Relaxed surfaces of TiAlZn2 (P4/mmm)

Miller indices refer to the conventional cell with roughly a = 3.9 Å, c = 3.9 Å. A slab's termination, or an adsorbate's site, needn't be the most stable one. Unless it was free, the lattice is the bulk crystal's, which may come from another functional.

A (111) slab (4 Al, 4 Ti and 8 Zn atoms), relaxed in RPBE:
16
Lattice="5.5723 0 0 2.7861 4.8927 0 0 0 21.5709" pbc="T T F"
Zn 1.362 0.84 7.211
Zn 4.211 0.84 7.211
Al 2.786 3.39 7.196
Ti 5.572 3.306 7.61
Ti 2.786 1.687 9.428
Al 5.572 1.65 9.726
Zn 4.12 4.164 9.692
Zn 7.024 4.164 9.692
Al 2.786 0.202 11.844
Zn 4.12 2.581 11.879
Zn 7.024 2.581 11.879
Ti 5.572 0.166 12.143
Ti 5.572 3.439 13.961
Zn 1.424 1.013 14.36
Zn 4.148 1.013 14.36
Al 2.786 3.355 14.375

A (111) slab with Cl added as an adsorbate (4 Al, 1 Cl, 4 Ti and 8 Zn atoms), relaxed in RPBE with the first 8 atoms held:
17
Lattice="5.5723 0 0 2.7861 4.8927 0 0 0 21.5709" pbc="T T F"
Al 2.786 3.39 5.946
Zn 1.362 0.84 5.961
Zn 4.211 0.84 5.961
Ti 5.572 3.306 6.36
Ti 2.786 1.687 8.178
Zn 4.12 4.164 8.442
Zn 7.024 4.164 8.442
Al 5.572 1.65 8.476
Al 2.786 0.147 10.636
Zn 4.166 2.593 10.64
Zn 6.978 2.593 10.64
Ti 5.572 0.146 10.822
Zn 1.423 1.032 12.961
Zn 4.15 1.032 12.961
Al 2.786 3.312 12.956
Ti 5.573 3.441 13.048
Cl 5.573 3.647 15.292

A (111) slab with Cl added as an adsorbate (4 Al, 1 Cl, 4 Ti and 8 Zn atoms), relaxed in RPBE with the first 8 atoms held:
17
Lattice="5.5723 0 0 2.7861 4.8927 0 0 0 21.5709" pbc="T T F"
Al 2.786 3.39 5.946
Zn 1.362 0.84 5.961
Zn 4.211 0.84 5.961
Ti 5.572 3.306 6.36
Ti 2.786 1.687 8.178
Zn 4.12 4.164 8.442
Zn 7.024 4.164 8.442
Al 5.572 1.65 8.476
Al 2.797 0.152 10.6
Zn 6.965 2.605 10.62
Zn 4.134 2.574 10.672
Ti 5.61 0.142 10.842
Zn 4.117 0.966 12.935
Zn 1.442 1.137 12.932
Ti 5.497 3.483 12.909
Al 2.695 3.398 13.122
Cl 4.382 3.574 15.034

A (111) slab with OH added as an adsorbate (4 Al, 1 H, 1 O, 4 Ti and 8 Zn atoms), relaxed in RPBE with the first 8 atoms held:
18
Lattice="5.5723 0 0 2.7861 4.8927 0 0 0 21.5709" pbc="T T F"
Al 2.786 3.39 5.946
Zn 1.362 0.84 5.961
Zn 4.211 0.84 5.961
Ti 5.572 3.306 6.36
Ti 2.786 1.687 8.178
Zn 4.12 4.164 8.442
Zn 7.024 4.164 8.442
Al 5.572 1.65 8.476
Al 2.774 0.152 10.594
Zn 4.182 2.605 10.625
Zn 7.032 2.565 10.698
Ti 5.526 0.145 10.832
Zn 1.478 0.897 12.927
Zn 4.139 1.183 12.93
Ti 5.705 3.492 12.9
Al 2.921 3.465 13.18
O 7.063 3.508 14.472
H 7.066 2.769 15.106

A (111) slab with OH added as an adsorbate (4 Al, 1 H, 1 O, 4 Ti and 8 Zn atoms), relaxed in RPBE with the first 8 atoms held:
18
Lattice="5.5723 0 0 2.7861 4.8927 0 0 0 21.5709" pbc="T T F"
Al 2.786 3.39 5.946
Zn 1.362 0.84 5.961
Zn 4.211 0.84 5.961
Ti 5.572 3.306 6.36
Ti 2.786 1.687 8.178
Zn 4.12 4.164 8.442
Zn 7.024 4.164 8.442
Al 5.572 1.65 8.476
Zn 4.167 2.593 10.646
Zn 6.975 2.593 10.645
Al 2.785 0.14 10.651
Ti 5.571 0.145 10.809
Al 2.784 3.313 12.941
Zn 1.418 1.036 12.95
Zn 4.151 1.035 12.951
Ti 5.569 3.458 13.129
O 5.557 3.671 14.942
H 5.488 4.195 15.749
